Relaxed structures from a DFT study of In on Al's site in GaAlAs2 (P-4m2)

They can include metastable forms and reference structures, such as a clean host or a free molecule. Learned potentials proposed many of the starting structures, and made any amorphous part.

A periodic cell (Al11As24Ga12In), relaxed in r2SCAN:
48
Lattice="-4.0142 -8.0284 -5.6691 4.0142 -8.0284 5.6691 -8.0284 4.0142 5.6691" pbc="T T T"
Al -6.05 -6.03 -2.846
As -2.028 -12.047 -1.443
As -6.017 -8.023 -1.417
As -6.001 -4.025 -1.444
As -2.007 -8.132 -1.324
As -1.999 -3.907 -1.326
Ga -0.023 -12.031 -0.033
Ga -8.028 -8.021 0
Ga -4.033 -8.045 0.039
Ga 0.021 -8.042 0.03
Ga -8.006 -4.035 -0.029
Ga -4.029 -3.995 0.03
Ga 0.025 -3.992 0.039
As -0.115 -14.058 1.325
As -7.906 -2.004 1.329
As -4.029 -10.055 1.445
As 0 -10.059 1.429
As -8.025 -6.017 1.426
As -4.012 -6.017 1.428
As 0.011 -6.018 1.42
As -3.998 -1.988 1.443
As 0.014 -1.981 1.439
Al -6.034 -10.044 2.846
Al -2.008 -10.037 2.834
Al 1.999 -10.027 2.836
Al -10.028 -6.029 2.842
Al -6.018 -6.019 2.838
Al -1.995 -6.008 2.825
In -10.034 -2.006 2.829
Al -5.994 -1.996 2.849
Al -1.991 -1.999 2.846
As -6.025 -12.052 4.246
As -6.027 -8.029 4.239
As -1.992 -8.016 4.219
As 1.985 -8.025 4.221
As -6.024 -4.012 4.245
As -2.014 -4.01 4.244
As -6.027 0.011 4.251
Ga -3.997 -8.008 5.633
Ga -0.003 -8.027 5.669
Ga -4.019 -4.016 5.671
Ga -0.009 -4.014 5.667
As -4.028 -6.027 7.087
As -0.029 -6.021 7.087
As -4.014 -2.005 7.086
Al -2.026 -6.021 8.501
Al -6.017 -2.006 8.5
Ga -4.039 -4.035 11.3

A periodic cell (Al23As48Ga24In), relaxed in r2SCAN:
96
Lattice="8.0284 0 -11.3381 4.0142 12.0426 -5.6691 8.0284 4.0142 11.3381" pbc="T T T"
Al 10.045 10.032 -14.173
As 10.036 8.026 -12.76
As 10.04 12.039 -12.758
As 14.054 11.925 -12.679
Ga 8.028 8.025 -11.339
Ga 12.04 8.024 -11.336
Ga 8.03 12.039 -11.34
Ga 12.031 12.019 -11.314
As 7.917 2.008 -9.998
As 8.033 6.024 -9.912
As 12.039 6.019 -9.915
As 8.031 10.035 -9.916
As 12.041 10.018 -9.899
As 16.053 14.046 -9.921
In 10.039 2.005 -8.502
Al 6.027 6.019 -8.502
Al 10.037 6.052 -8.499
Al 6.022 10.033 -8.507
Al 10.037 10.034 -8.504
Al 14.053 10.028 -8.495
Al 14.051 14.047 -8.504
As 6.024 4.013 -7.089
As 6.022 8.029 -7.09
As 10.033 8.05 -7.082
As 14.048 8.023 -7.083
As 6.023 12.04 -7.091
As 10.048 12.042 -7.108
As 14.054 12.042 -7.09
As 10.038 4.126 -7.005
Ga 4.02 4.013 -5.666
Ga 4.015 8.029 -5.669
Ga 8.027 8.035 -5.67
Ga 12.041 8.033 -5.666
Ga 8.046 12.027 -5.694
Ga 12.044 12.048 -5.676
Ga 16.061 12.042 -5.671
Ga 8.013 4.034 -5.644
Ga 12.06 4.034 -5.638
As 8.034 2.008 -4.252
As 12.039 10.048 -4.252
As 4.02 2.007 -4.247
As 4.017 6.024 -4.245
As 8.024 6.044 -4.233
As 12.054 6.042 -4.225
As 4.021 10.038 -4.246
As 8.029 10.042 -4.246
As 16.058 10.041 -4.246
As 12.072 14.054 -4.248
As 16.072 14.053 -4.248
Al 2.013 2.003 -2.837
Al 6.028 2.005 -2.843
Al 2.008 6.017 -2.836
Al 6.023 6.019 -2.834
Al 10.036 6.025 -2.829
Al 14.06 6.028 -2.827
Al 6.024 9.999 -2.833
Al 10.036 10.035 -2.836
Al 14.043 10.043 -2.846
Al 10.075 14.048 -2.833
Al 14.07 14.049 -2.835
As 2.008 4.011 -1.421
As 6.036 4.014 -1.44
As 10.034 4.015 -1.423
As 14.037 4.003 -1.441
As 6.017 8.007 -1.412
As 10.029 8.033 -1.417
As 14.037 8.045 -1.431
As 10.036 12.04 -1.421
As 14.051 12.042 -1.423
Ga 4.033 4.028 -0.027
Ga 8.029 4.016 -0.001
Ga 12.041 4.015 -0.004
Ga 8.024 8.022 0.006
Ga 12.036 8.035 0.001
Ga 16.042 8.048 -0.022
Ga 8.048 12.016 0.026
Ga 12.043 12.04 -0.002
As 4.132 2.009 1.343
As 8.018 6.02 1.428
As 12.019 6.025 1.419
As 8.042 10.018 1.447
As 12.048 10.04 1.428
As 12.043 14.05 1.421
Al 6.014 6.018 2.837
Al 10.022 6.018 2.836
Al 14.017 6.018 2.834
Al 10.048 10.022 2.849
Al 10.03 14.039 2.823
As 10.036 4.013 4.25
As 10.039 12.04 4.247
As 6.019 4.013 4.25
As 10.04 8.019 4.258
Ga 12.027 16.038 5.643
Ga 8.028 4.014 5.669
Ga 8.028 8.028 5.673
As 8.034 6.023 7.094

A periodic cell (Al11As24Ga12In), relaxed in HSE06:
48
Lattice="-4.0142 -8.0284 -5.6691 4.0142 -8.0284 5.6691 -8.0284 4.0142 5.6691" pbc="T T T"
Al -6.043 -6.029 -2.846
As -2.028 -12.047 -1.442
As -6.02 -8.023 -1.418
As -6.003 -4.026 -1.441
As -2.005 -8.123 -1.337
As -2.001 -3.918 -1.341
Ga -0.023 -12.031 -0.029
Ga -8.029 -8.024 0.004
Ga -4.03 -8.04 0.032
Ga 0.017 -8.043 0.031
Ga -8.01 -4.028 -0.026
Ga -4.025 -3.998 0.029
Ga 0.02 -3.991 0.032
As -0.102 -14.055 1.333
As -7.92 -2.005 1.342
As 0.003 -10.057 1.43
As -4.026 -10.049 1.439
As -8.024 -6.014 1.422
As -4.012 -6.018 1.429
As 0.006 -6.015 1.417
As -3.999 -1.989 1.438
As 0.013 -1.987 1.44
Al -6.03 -10.043 2.842
Al -2.008 -10.04 2.833
Al 2.002 -10.025 2.837
Al -10.028 -6.029 2.841
Al -6.019 -6.02 2.838
Al -1.996 -6.009 2.828
In -10.035 -2.008 2.829
Al -5.996 -1.997 2.845
Al -1.994 -2 2.845
As -6.028 -12.049 4.245
As -6.026 -8.03 4.241
As -1.997 -8.019 4.22
As 1.991 -8.024 4.224
As -6.027 -4.012 4.245
As -2.009 -4.01 4.245
As -6.025 0.009 4.25
Ga -3.999 -8.014 5.64
Ga 3.993 -8.048 5.641
Ga -0.004 -8.026 5.667
Ga -4.019 -4.013 5.669
Ga -0.006 -4.016 5.673
As -4.026 -6.024 7.084
As -0.024 -6.024 7.09
As -4.016 -2.007 7.09
Al -2.024 -6.021 8.5
Al -6.023 -2.005 8.5

A periodic cell (Al11As24Ga12In), relaxed in DD-RSH-CAM:
48
Lattice="-4.0142 -8.0284 -5.6691 4.0142 -8.0284 5.6691 -8.0284 4.0142 5.6691" pbc="T T T"
Al -6.048 -6.03 -2.847
As -2.031 -12.048 -1.451
As -5.999 -4.026 -1.451
As -6.02 -8.023 -1.425
As -2.005 -8.133 -1.331
As -2.001 -3.908 -1.335
Ga -8.028 -8.023 0.004
Ga -4.034 -8.042 0.037
Ga 0.022 -8.044 0.034
Ga -8.007 -4.032 -0.031
Ga -4.029 -3.997 0.034
Ga 0.024 -3.989 0.036
As -0.115 -14.055 1.329
As -7.906 -2.006 1.339
As -4.029 -10.052 1.448
As 0 -10.061 1.439
As -8.025 -6.014 1.43
As -4.012 -6.019 1.438
As 0.011 -6.015 1.424
As -3.997 -1.985 1.447
As 0.014 -1.983 1.449
Al -6.032 -10.044 2.845
Al -2.01 -10.038 2.834
Al 2 -10.027 2.835
Al -10.027 -6.029 2.841
Al -6.02 -6.02 2.837
Al -1.993 -6.008 2.825
In -10.036 -2.007 2.829
Al -5.992 -1.996 2.848
Al -1.993 -2 2.845
As -6.027 -12.052 4.238
As -6.024 -8.029 4.232
As -1.994 -8.017 4.211
As 1.987 -8.026 4.214
As -6.026 -4.013 4.236
As -2.011 -4.011 4.237
As -6.024 0.01 4.244
Ga 3.99 -8.051 5.635
Ga -8.052 -8.014 5.634
Ga -3.997 -8.011 5.637
Ga -0.004 -8.024 5.667
Ga -4.019 -4.013 5.669
Ga -0.008 -4.016 5.671
As -4.028 -6.024 7.091
As -0.029 -6.023 7.097
As -4.014 -2.007 7.096
Al -2.028 -6.022 8.501
Al -6.019 -2.007 8.499
